Relaxed structures from a DFT study of Br in place of one Ni atom 3.8 Å below the Si-terminated NiSi2(111) surface

They can include metastable forms, forms that only their symmetry keeps from distorting, and reference structures, such as a clean host or a free molecule. Many lattices were held, and may come from another functional. Learned potentials proposed many of the starting structures, and made any amorphous part.

A slab (1 Br, 15 Ni and 32 Si atoms), relaxed in rev-vdW-DF2 with the first 16 atoms held:
48
Lattice="7.6835 0 0 -3.8417 6.6541 0 0 0 24.5" pbc="T T F"
Si 0 2.218 5.5
Si 3.842 2.218 5.5
Si -1.921 5.545 5.5
Si 1.921 5.545 5.5
Ni 1.921 1.109 6.284
Ni 5.763 1.109 6.284
Ni 0 4.436 6.284
Ni 3.842 4.436 6.284
Si 0 0 7.068
Si 3.842 0 7.068
Si -1.921 3.327 7.068
Si 1.921 3.327 7.068
Si 1.921 1.109 8.637
Si 5.763 1.109 8.637
Si 0 4.436 8.637
Si 3.842 4.436 8.637
Ni 3.846 0.001 9.414
Ni 7.674 0.006 9.446
Ni -1.919 3.323 9.414
Ni 1.927 3.324 9.415
Si 0.004 2.233 10.232
Si 3.847 2.215 10.213
Si -1.917 5.543 10.208
Si 1.91 5.534 10.231
Si 7.666 0.01 11.811
Si -1.919 3.331 11.772
Si 1.93 3.322 11.778
Si -0.003 6.649 11.771
Ni 3.844 2.215 12.544
Ni -1.928 5.549 12.534
Ni 0.006 2.259 12.594
Ni 1.889 5.52 12.593
Si 1.922 1.099 13.315
Si 5.767 1.107 13.315
Si 3.848 4.439 13.314
Si -0.025 4.45 13.46
Si 3.928 2.164 14.956
Si 0.042 2.285 14.993
Si -1.762 5.441 14.965
Si 1.873 5.48 14.994
Ni 1.988 1.048 15.593
Ni 5.843 1.071 15.615
Ni 3.902 4.403 15.592
Si 1.943 3.304 16.249
Si -3.779 6.614 16.338
Si -1.888 3.298 16.409
Si 0.052 6.633 16.41
Br 1.426 3.608 18.432

A slab (1 Br, 15 Ni and 32 Si atoms), relaxed in rev-vdW-DF2 with the first 16 atoms held:
48
Lattice="7.6835 0 0 -3.8417 6.6541 0 0 0 24.5" pbc="T T F"
Si 0 2.218 5.5
Si 3.842 2.218 5.5
Si -1.921 5.545 5.5
Si 1.921 5.545 5.5
Ni 1.921 1.109 6.284
Ni 5.763 1.109 6.284
Ni 0 4.436 6.284
Ni 3.842 4.436 6.284
Si 0 0 7.068
Si 3.842 0 7.068
Si -1.921 3.327 7.068
Si 1.921 3.327 7.068
Si 1.921 1.109 8.637
Si 5.763 1.109 8.637
Si 0 4.436 8.637
Si 3.842 4.436 8.637
Ni 7.657 0.019 9.357
Ni 1.93 3.327 9.425
Ni 5.755 3.331 9.442
Ni -0.007 6.642 9.435
Si -0.007 2.242 10.245
Si 1.955 5.547 10.242
Si 3.869 2.18 10.276
Si -1.931 5.541 10.413
Si 0.042 0.082 11.65
Si 2.007 3.27 11.748
Si 0.153 6.451 11.815
Si 5.741 3.359 11.872
Ni 3.904 1.974 12.634
Ni 0.04 2.298 12.617
Ni 2.23 5.438 12.597
Si 5.909 1.019 13.4
Si 0.233 4.481 13.392
Si 3.823 4.106 13.533
Br -2.224 6.073 13.672
Si 1.986 1.708 13.797
Si 2.099 5.531 15.038
Si 3.983 2.182 15.238
Si 0.125 2.267 15.227
Ni 5.938 1.081 15.728
Ni 0.137 4.507 15.77
Ni 3.923 4.378 15.957
Si -1.82 5.609 15.976
Ni 2.055 1.248 16.223
Si 4.093 0.057 16.703
Si -1.778 3.247 16.658
Si 1.968 3.471 16.696
Si 0.004 0.026 16.85

A slab (1 Br, 15 Ni and 32 Si atoms), relaxed in rev-vdW-DF2 with the first 16 atoms held:
48
Lattice="7.6835 0 0 -3.8417 6.6541 0 0 0 24.5" pbc="T T F"
Si 0 2.218 5.5
Si 3.842 2.218 5.5
Si -1.921 5.545 5.5
Si 1.921 5.545 5.5
Ni 1.921 1.109 6.284
Ni 5.763 1.109 6.284
Ni 0 4.436 6.284
Ni 3.842 4.436 6.284
Si 0 0 7.068
Si 3.842 0 7.068
Si -1.921 3.327 7.068
Si 1.921 3.327 7.068
Si 1.921 1.109 8.637
Si 5.763 1.109 8.637
Si 0 4.436 8.637
Si 3.842 4.436 8.637
Ni 7.637 0.028 9.346
Ni 5.749 3.319 9.437
Ni 3.844 0.005 9.456
Ni 1.917 3.334 9.474
Si -1.963 5.565 10.08
Si 3.836 2.22 10.24
Si 2.045 5.505 10.347
Si 0.133 2.127 10.373
Si 5.883 2.446 11.714
Si -3.491 6.486 11.719
Si 4.604 0.304 11.754
Si 2.196 3.199 11.89
Br -0.953 4.883 12.496
Ni 2.403 5.438 12.791
Ni 0.472 1.855 12.861
Ni 3.993 2.121 13.059
Si 6.111 1.001 13.749
Si 0.806 4.047 13.773
Si 4.112 4.309 13.776
Si 2.248 0.912 13.967
Si 0.346 2.15 15.345
Si 2.269 5.573 15.286
Si 4.086 2.236 15.4
Si -1.615 5.7 15.465
Ni 6.046 1.123 16.034
Ni 0.326 4.463 15.956
Ni 4.18 4.513 16.063
Ni 2.221 1.225 16.389
Si -1.583 3.347 16.701
Si 0.328 6.652 16.836
Si 0.287 0.052 16.924
Si 2.265 3.451 16.876
